Relaxed structures: In0.625Ga0.375As0.0625P0.9375/Al0.3125Ga0.6875As on In0.375Al0.625As(001)

Each layer is strained to the substrate's lattice, and an alloy is one quasirandom cell.

A superlattice of the two layers (Al9As26Ga24In15P22), relaxed in r2SCAN:
96
Lattice="8.235 0 0 0 8.235 0 0 0 33.4016" pbc="T T T"
In 0.025 8.225 0.626
Ga 4.092 8.221 0.638
Ga 4.129 4.142 0.679
In 8.215 4.137 0.666
P 2.158 0.002 2.006
P 2.154 4.117 2.006
P 6.076 4.207 2.081
As 6.083 8.148 2.08
In 2.096 2.061 3.497
In 6.143 2.1 3.532
Ga 6.133 6.131 3.49
In 2.087 6.174 3.488
P 8.116 6.166 4.832
P 4.224 6.167 4.89
P 0.009 2.063 4.964
P 4.11 2.063 5.026
In 4.149 4.158 6.43
In 8.195 4.157 6.415
In 4.156 8.191 6.42
In 8.188 8.192 6.403
P 2.063 8.121 7.85
P 2.063 4.232 7.852
P 6.163 0 7.967
P 6.163 4.118 7.968
In 2.091 2.064 9.214
Ga 6.142 2.059 9.245
Ga 2.088 6.171 9.205
Ga 6.152 6.177 9.228
P 0.008 6.171 10.411
P 8.13 2.068 10.519
P 4.116 6.172 10.562
P 4.221 2.067 10.671
Ga 4.154 4.158 11.939
In 8.2 4.159 11.942
In 0.005 8.199 11.911
Ga 4.117 8.201 11.902
P 2.164 4.119 13.246
P 2.167 8.232 13.251
P 6.073 4.233 13.374
As 6.076 8.118 13.382
In 2.109 2.062 14.734
In 2.1 6.17 14.741
In 6.139 2.101 14.778
Ga 6.127 6.125 14.818
P 8.15 6.164 16.13
P 0.016 2.063 16.208
P 4.196 6.162 16.221
P 4.111 2.063 16.297
Al 8.227 4.13 17.44
Al 8.218 8.217 17.429
Ga 4.125 4.129 17.515
Al 4.138 8.217 17.489
As 2.041 4.137 18.833
As 2.046 8.209 18.805
As 6.193 8.232 18.845
As 6.196 4.116 18.856
Ga 2.053 2.051 20.183
Al 6.183 2.054 20.215
Ga 2.054 6.179 20.221
Ga 6.184 6.175 20.222
As 0.008 2.057 21.579
As 4.112 2.056 21.569
As 0.001 6.176 21.598
As 4.119 6.177 21.587
Ga 0.005 0.002 22.961
Ga 4.114 0.001 22.959
Ga 0.006 4.115 22.958
Ga 4.113 4.115 22.957
As 2.058 0.002 24.339
As 6.178 0.002 24.329
As 2.057 4.117 24.338
As 6.179 4.116 24.328
Al 2.053 2.06 25.708
Ga 6.181 2.059 25.704
Ga 2.055 6.176 25.704
Ga 6.182 6.176 25.704
As 0.001 2.058 27.097
As 4.117 2.056 27.062
As 0.003 6.179 27.102
As 4.117 6.18 27.07
Al 4.12 0.005 28.438
Ga 4.121 4.116 28.426
Al 0 0.003 28.478
Al 8.231 4.117 28.469
As 2.085 0.011 29.828
As 6.153 0.006 29.823
As 2.084 4.112 29.812
As 6.153 4.115 29.823
Ga 2.109 2.072 31.224
Al 6.137 2.061 31.205
Ga 2.103 6.169 31.183
Ga 6.133 6.177 31.193
As 8.227 2.075 32.485
As 0.006 6.168 32.455
As 4.112 6.171 32.638
As 4.135 2.072 32.673
